Relaxed surfaces of LaMnGaO5 (Pbam)

Miller indices refer to the conventional cell with roughly a = 7.6 Å, b = 8.7 Å, c = 5.8 Å. A slab's termination, or an adsorbate's site, needn't be the most stable one. Unless it was free, the lattice is the bulk crystal's, which may come from another functional.

A (010) slab (16 Ga, 16 La, 16 Mn and 80 O atoms), relaxed in r2SCAN+U:
128
Lattice="7.6402 0 0 0 11.4628 0 0 0 34.3785" pbc="T T F"
La 4.964 0 7.964
O 6.722 1.521 8.229
O 6.722 9.941 8.229
O 3.13 1.353 8.9
O 3.13 10.11 8.9
La 1.095 0 9.106
Ga 6.693 2.609 9.686
Ga 6.693 8.854 9.686
O 4.883 2.908 10.094
O 4.883 8.555 10.094
O 4.91 5.731 10.197
O 4.961 0 10.274
Mn 3.738 1.465 10.621
O 7.519 3.946 10.624
O 7.519 7.516 10.624
Mn 3.738 9.998 10.621
O 0.078 1.438 10.773
Mn 3.885 4.313 10.835
Mn 3.885 7.15 10.835
O 0.078 10.025 10.773
O 2.61 0 11.109
O 2.699 5.731 11.126
O 2.615 2.92 11.165
O 2.615 8.543 11.165
Ga 0.861 2.837 11.904
La 6.763 5.731 11.922
Ga 0.861 8.626 11.904
La 6.533 0 12.25
O 4.513 1.491 12.471
O 4.613 4.309 12.467
O 4.613 7.153 12.467
O 4.513 9.971 12.471
O 0.771 4.264 13.197
O 0.771 7.199 13.197
O 0.765 1.46 13.292
O 0.765 10.003 13.292
La 2.754 0 13.542
La 2.74 5.731 13.545
Ga 4.677 2.823 13.815
Ga 4.677 8.639 13.815
O 6.48 2.848 14.441
O 6.48 8.615 14.441
O 6.515 5.731 14.471
O 6.522 0 14.641
Mn 0.039 1.475 15.048
O 3.834 4.101 14.983
Mn 0.001 4.263 14.966
Mn 0.001 7.2 14.966
O 3.834 7.362 14.983
Mn 0.039 9.988 15.048
O 3.847 1.586 15.082
O 3.847 9.876 15.082
O 1.147 5.731 15.412
O 1.183 0 15.499
O 1.202 2.883 15.588
O 1.202 8.58 15.588
Ga 2.996 2.849 16.273
Ga 2.996 8.614 16.273
La 4.929 5.731 16.456
La 4.923 0 16.557
O 6.904 4.282 16.738
O 6.904 7.181 16.738
O 6.944 1.463 16.826
O 6.944 9.999 16.826
O 3.084 1.449 17.641
O 3.124 4.268 17.552
O 3.124 7.195 17.552
O 3.084 10.013 17.641
La 1.103 5.731 17.821
La 1.109 0 17.923
Ga 6.816 2.882 18.105
Ga 6.816 8.58 18.105
O 5.022 2.848 18.791
O 5.022 8.614 18.791
O 5.004 5.731 18.879
O 4.967 0 18.966
O 0.027 4.145 19.296
Mn 3.859 4.257 19.33
Mn 3.859 7.206 19.33
O 0.027 7.318 19.296
Mn 3.821 1.468 19.412
O 0.014 1.63 19.396
O 0.014 9.833 19.396
Mn 3.821 9.995 19.412
O 2.702 5.731 19.738
O 2.695 0 19.908
O 2.66 2.884 19.937
O 2.66 8.579 19.937
Ga 0.857 2.908 20.564
Ga 0.857 8.555 20.564
La 6.561 0 20.834
La 6.574 5.731 20.836
O 4.585 4.272 21.087
O 4.585 7.191 21.087
O 4.591 1.468 21.181
O 4.591 9.995 21.181
O 0.793 1.422 21.911
O 0.693 4.24 21.907
O 0.693 7.223 21.907
O 0.793 10.041 21.911
La 2.713 5.731 22.128
La 2.943 0 22.457
Ga 4.682 2.894 22.475
Ga 4.682 8.568 22.475
O 6.435 2.811 23.213
O 6.435 8.652 23.213
O 6.519 0 23.252
O 6.43 5.731 23.269
Mn 0.065 1.418 23.544
Mn 0.065 10.045 23.544
O 3.898 4.293 23.605
O 3.898 7.169 23.605
O 3.699 1.785 23.754
Mn 7.558 4.266 23.757
Mn 7.558 7.196 23.757
O 3.699 9.678 23.754
O 1.141 5.731 24.105
O 1.09 0 24.182
O 1.063 2.824 24.285
O 1.063 8.639 24.285
Ga 2.873 3.122 24.693
Ga 2.873 8.341 24.693
La 4.915 5.731 25.272
O 6.95 4.378 25.478
O 6.95 7.084 25.478
O 2.902 4.21 26.15
O 2.902 7.253 26.15
La 1.143 5.731 26.414

A (201) slab (16 Ga, 16 La, 16 Mn and 80 O atoms), relaxed in r2SCAN+U:
128
Lattice="8.6852 0 0 0 13.7757 0 0 0 27.9513" pbc="T T F"
O 2.622 4.132 7.9
O 1.721 11.02 7.9
O 4.831 5.636 8.332
O 8.197 12.524 8.332
La 1.572 1.997 8.532
La 2.771 8.885 8.532
O 3.925 2.063 8.614
O 0.128 3.855 8.632
O 0.418 8.951 8.614
O 4.215 10.743 8.632
Mn 4.326 3.863 8.66
Mn 0.016 10.751 8.66
Ga 1.411 5.205 8.823
Ga 2.932 12.093 8.823
O 6.081 3.398 9.14
O 6.946 10.286 9.14
O 2.559 6.582 9.41
O 1.784 13.47 9.41
O 8.237 1.168 9.803
Ga 7.444 4.507 9.829
O 0.016 6.062 9.832
O 4.791 8.055 9.803
Ga 5.584 11.395 9.829
O 4.327 12.949 9.832
La 5.779 1.143 9.863
La 7.249 8.031 9.863
Mn 4.389 6.197 9.978
Mn 8.639 13.085 9.978
O 3.736 4.399 10.295
O 0.607 11.286 10.295
O 6.151 5.797 10.593
O 6.877 12.685 10.593
O 1.769 2.165 10.935
O 2.573 9.053 10.935
O 8.122 3.59 11.409
O 4.906 10.478 11.409
Mn 8.664 1.767 11.591
Mn 4.364 8.655 11.591
O 4.332 1.841 11.709
La 1.503 6.82 11.724
O 0.011 8.729 11.709
La 2.84 13.708 11.724
Ga 3.08 3.337 11.752
O 3.913 6.829 11.786
Ga 1.263 10.224 11.752
O 0.429 13.717 11.786
O 6.889 1.352 12.175
O 6.139 8.24 12.175
O 1.775 4.491 12.567
O 2.568 11.379 12.567
La 5.829 5.891 13.04
O 8.249 5.938 13.017
O 4.778 12.826 13.017
La 7.199 12.779 13.04
Ga 5.58 2.445 13.092
O 4.333 3.94 13.107
Ga 7.448 9.333 13.092
O 0.009 10.828 13.107
Mn 8.683 4.076 13.152
Mn 4.345 10.964 13.152
O 0.58 2.264 13.346
O 3.763 9.152 13.346
O 6.913 3.671 13.777
O 6.115 10.559 13.777
O 2.57 0.043 14.175
O 1.773 6.931 14.175
O 4.922 1.45 14.605
O 8.105 8.338 14.605
Mn 0.002 6.526 14.799
O 4.352 6.661 14.844
Mn 4.34 13.414 14.799
O 8.676 13.549 14.844
Ga 1.237 1.269 14.859
O 0.436 4.663 14.934
La 2.857 4.711 14.911
Ga 3.105 8.157 14.859
La 1.486 11.599 14.911
O 3.907 11.551 14.934
O 6.91 6.111 15.385
O 6.117 12.999 15.385
O 2.547 2.362 15.776
O 1.796 9.25 15.776
Ga 7.423 0.377 16.199
O 8.674 1.873 16.242
O 4.772 3.773 16.165
La 7.183 3.782 16.227
Ga 5.605 7.265 16.199
O 4.354 8.761 16.242
La 5.845 10.67 16.227
O 8.256 10.661 16.165
Mn 4.322 1.947 16.36
Mn 0.021 8.835 16.36
O 3.779 0.124 16.542
O 0.563 7.012 16.542
O 6.112 1.549 17.016
O 6.916 8.437 17.016
O 2.534 4.805 17.358
O 1.808 11.693 17.358
O 4.949 6.203 17.656
O 8.078 13.091 17.656
Mn 4.296 4.404 17.973
Mn 0.046 11.292 17.973
O 3.894 2.546 18.148
La 1.436 2.571 18.088
O 8.669 4.54 18.12
Ga 1.242 6.095 18.123
O 0.448 9.434 18.148
La 2.906 9.459 18.088
O 4.359 11.428 18.12
Ga 3.101 12.982 18.123
O 6.127 4.02 18.541
O 6.901 10.908 18.541
O 1.739 0.316 18.811
O 2.604 7.204 18.811
Ga 7.274 5.397 19.129
Ga 5.753 12.285 19.129
O 8.267 1.651 19.338
Mn 4.359 6.738 19.292
O 8.558 6.747 19.319
O 4.761 8.538 19.338
O 4.47 13.634 19.319
Mn 8.669 13.626 19.292
La 5.915 1.717 19.42
La 7.113 8.605 19.42
O 3.855 4.966 19.62
O 0.488 11.854 19.62
O 6.063 6.47 20.051
O 6.965 13.358 20.051

A (100) slab (16 Ga, 16 La, 16 Mn and 80 O atoms), relaxed in r2SCAN+U:
128
Lattice="8.6852 0 0 0 11.4628 0 0 0 29.4698" pbc="T T F"
O 4.819 0 7.892
O 4.835 2.866 7.916
O 4.819 5.731 7.892
O 4.835 8.597 7.916
La 7.069 0 8.074
La 7.069 5.731 8.074
O 2.545 1.447 8.437
O 2.545 4.285 8.437
O 2.545 7.178 8.437
O 2.545 10.016 8.437
Ga 1.399 2.866 8.486
Ga 1.399 8.597 8.486
O 8.649 1.616 8.837
O 8.649 4.115 8.837
O 8.649 7.348 8.837
O 8.649 9.847 8.837
Mn 4.316 1.484 9.008
Mn 4.316 4.248 9.008
Mn 4.316 7.215 9.008
Mn 4.316 9.979 9.008
O 6.175 1.429 9.738
O 6.175 4.302 9.738
O 6.175 7.161 9.738
O 6.175 10.034 9.738
Ga 7.423 2.866 9.81
Ga 7.423 8.597 9.81
La 1.525 0 10.088
La 1.525 5.731 10.088
O 3.911 0 10.217
O 3.911 5.731 10.217
O 3.844 2.866 10.26
O 3.844 8.597 10.26
O 8.241 0 11.646
O 8.163 2.866 11.575
O 8.241 5.731 11.646
O 8.163 8.597 11.575
La 5.796 0 11.763
La 5.796 5.731 11.763
Ga 3.114 2.866 12.011
Ga 3.114 8.597 12.011
O 1.777 1.458 12.088
O 1.777 4.273 12.088
O 1.777 7.19 12.088
O 1.777 10.005 12.088
Mn 0.003 1.472 12.796
Mn 0.003 4.259 12.796
Mn 0.003 7.204 12.796
Mn 0.003 9.99 12.796
O 4.329 1.606 12.882
O 4.329 4.125 12.882
O 4.329 7.338 12.882
O 4.329 9.856 12.882
O 6.913 1.468 13.53
O 6.913 4.264 13.53
O 6.913 7.199 13.53
O 6.913 9.995 13.53
Ga 5.576 2.866 13.684
Ga 5.576 8.597 13.684
O 0.426 0 13.946
La 2.844 0 13.926
O 0.426 5.731 13.946
La 2.844 5.731 13.926
O 0.571 2.866 13.979
O 0.571 8.597 13.979
O 4.769 0 15.524
La 7.187 0 15.544
O 4.913 2.866 15.49
O 4.769 5.731 15.524
La 7.187 5.731 15.544
O 4.913 8.597 15.49
Ga 1.234 2.866 15.786
Ga 1.234 8.597 15.786
O 2.57 1.468 15.94
O 2.57 4.264 15.94
O 2.57 7.199 15.94
O 2.57 9.995 15.94
O 8.672 1.606 16.588
O 8.672 4.125 16.588
O 8.672 7.338 16.588
O 8.672 9.856 16.588
Mn 4.345 1.472 16.674
Mn 4.345 4.259 16.674
Mn 4.345 7.204 16.674
Mn 4.345 9.99 16.674
O 6.119 1.458 17.381
O 6.119 4.273 17.381
O 6.119 7.19 17.381
O 6.119 10.005 17.381
Ga 7.456 2.866 17.458
Ga 7.456 8.597 17.458
La 1.453 0 17.707
La 1.453 5.731 17.707
O 3.898 0 17.824
O 3.898 5.731 17.824
O 3.82 2.866 17.895
O 3.82 8.597 17.895
O 8.187 2.866 19.21
O 8.187 8.597 19.21
O 8.253 0 19.253
O 8.253 5.731 19.253
La 5.868 0 19.382
La 5.868 5.731 19.382
O 1.832 1.429 19.731
Ga 3.081 2.866 19.659
O 1.832 4.302 19.731
O 1.832 7.161 19.731
Ga 3.081 8.597 19.659
O 1.832 10.034 19.731
Mn 8.659 1.484 20.462
Mn 8.659 4.248 20.462
Mn 8.659 7.215 20.462
Mn 8.659 9.979 20.462
O 4.306 1.616 20.633
O 4.306 4.115 20.633
O 4.306 7.348 20.633
O 4.306 9.847 20.633
O 6.887 1.447 21.033
Ga 5.742 2.866 20.983
O 6.887 4.285 21.033
O 6.887 7.178 21.033
Ga 5.742 8.597 20.983
O 6.887 10.016 21.033
La 2.727 0 21.396
La 2.727 5.731 21.396
O 0.476 0 21.578
O 0.492 2.866 21.553
O 0.476 5.731 21.578
O 0.492 8.597 21.553

A (021) slab (16 Ga, 16 La, 16 Mn and 80 O atoms), relaxed in r2SCAN+U:
128
Lattice="7.6402 0 0 0 14.3815 0 0 0 28.7875" pbc="T T F"
O 2.89 2.679 7.757
O 0.93 9.869 7.757
O 4.821 5.121 7.99
O 6.639 12.312 7.99
O 7.32 1.353 8.484
La 6.652 3.679 8.508
Ga 4.879 6.851 8.524
O 4.14 8.544 8.484
La 4.808 10.87 8.508
Ga 6.581 14.041 8.524
O 4.763 0.006 8.707
Mn 3.637 1.505 8.676
O 0.748 5.259 8.699
O 6.697 7.197 8.707
Mn 0.183 8.696 8.676
O 3.073 12.45 8.699
La 2.819 4.445 9.516
La 1.001 11.636 9.516
O 2.476 0.598 9.708
O 4.618 2.597 9.729
O 1.344 7.789 9.708
O 6.843 9.787 9.729
Mn 0.092 6.33 10.046
Mn 3.728 13.521 10.046
O 3.879 6.565 10.104
O 7.581 13.756 10.104
Ga 0.683 1.152 10.22
Ga 3.137 8.343 10.22
O 0.757 3.025 10.337
O 3.063 10.216 10.337
O 6.531 4.949 10.554
O 4.929 12.139 10.554
O 1.215 5.456 11.292
O 2.605 12.646 11.292
O 4.522 0.309 11.437
O 6.938 7.5 11.437
Ga 4.671 2.222 11.7
Ga 6.789 9.413 11.7
O 3.799 3.938 11.84
Mn 0.05 4.046 11.804
O 0.021 11.129 11.84
Mn 3.77 11.237 11.804
O 0.697 0.782 12.127
O 3.123 7.973 12.127
O 6.473 2.619 12.195
La 4.936 6.086 12.177
O 4.987 9.809 12.195
La 6.524 13.277 12.177
O 1.202 3.272 13.109
O 2.618 10.463 13.109
O 6.957 5.135 13.217
La 1.091 6.981 13.181
O 4.504 12.326 13.217
La 2.729 14.172 13.181
O 3.848 1.971 13.448
O 7.612 9.162 13.448
Mn 7.635 1.847 13.507
Mn 3.826 9.037 13.507
Ga 2.997 3.707 13.627
Ga 0.823 10.897 13.627
O 3.091 5.618 13.85
O 0.729 12.808 13.85
O 6.485 0.414 14.053
O 4.975 7.605 14.053
O 1.155 0.94 14.735
O 2.665 8.13 14.735
O 6.911 2.927 14.937
O 4.549 10.118 14.937
Ga 6.817 4.838 15.161
Ga 4.643 12.029 15.161
O 0.028 6.573 15.34
Mn 3.815 6.698 15.281
O 3.792 13.764 15.34
Mn 0.006 13.889 15.281
La 4.911 1.563 15.607
O 3.137 3.409 15.571
La 6.549 8.754 15.607
O 0.683 10.6 15.571
O 5.022 5.273 15.679
O 6.438 12.463 15.679
La 1.116 2.458 16.61
O 2.653 5.926 16.592
La 2.704 9.649 16.61
O 1.167 13.117 16.592
O 6.943 0.572 16.661
O 4.517 7.763 16.661
O 7.619 4.606 16.947
O 3.841 11.797 16.947
Mn 3.87 4.498 16.984
Mn 7.59 11.689 16.984
Ga 0.851 6.322 17.088
Ga 2.969 13.513 17.088
O 3.118 1.044 17.351
O 0.702 8.235 17.351
O 5.035 3.089 17.495
O 6.425 10.28 17.495
O 2.711 3.596 18.233
O 1.109 10.787 18.233
O 4.577 5.52 18.451
O 6.883 12.71 18.451
Ga 6.957 0.201 18.568
Ga 4.503 7.392 18.568
O 0.059 1.98 18.684
Mn 3.912 2.214 18.742
O 3.761 9.17 18.684
Mn 7.548 9.405 18.742
O 5.164 0.755 19.08
O 0.797 5.948 19.058
O 6.296 7.946 19.08
O 3.023 13.139 19.058
La 6.639 4.099 19.272
La 4.821 11.29 19.272
O 2.877 1.348 20.081
O 4.568 3.285 20.089
Mn 7.457 7.039 20.112
O 0.943 8.538 20.081
O 6.893 10.476 20.089
Mn 4.003 14.23 20.112
O 0.32 0.001 20.303
Ga 1.059 1.694 20.264
La 2.832 4.866 20.28
O 3.5 7.192 20.303
Ga 2.761 8.885 20.264
La 0.988 12.056 20.28
O 1.001 3.423 20.798
O 2.819 10.614 20.798
O 6.711 5.866 21.03
O 4.75 13.057 21.03
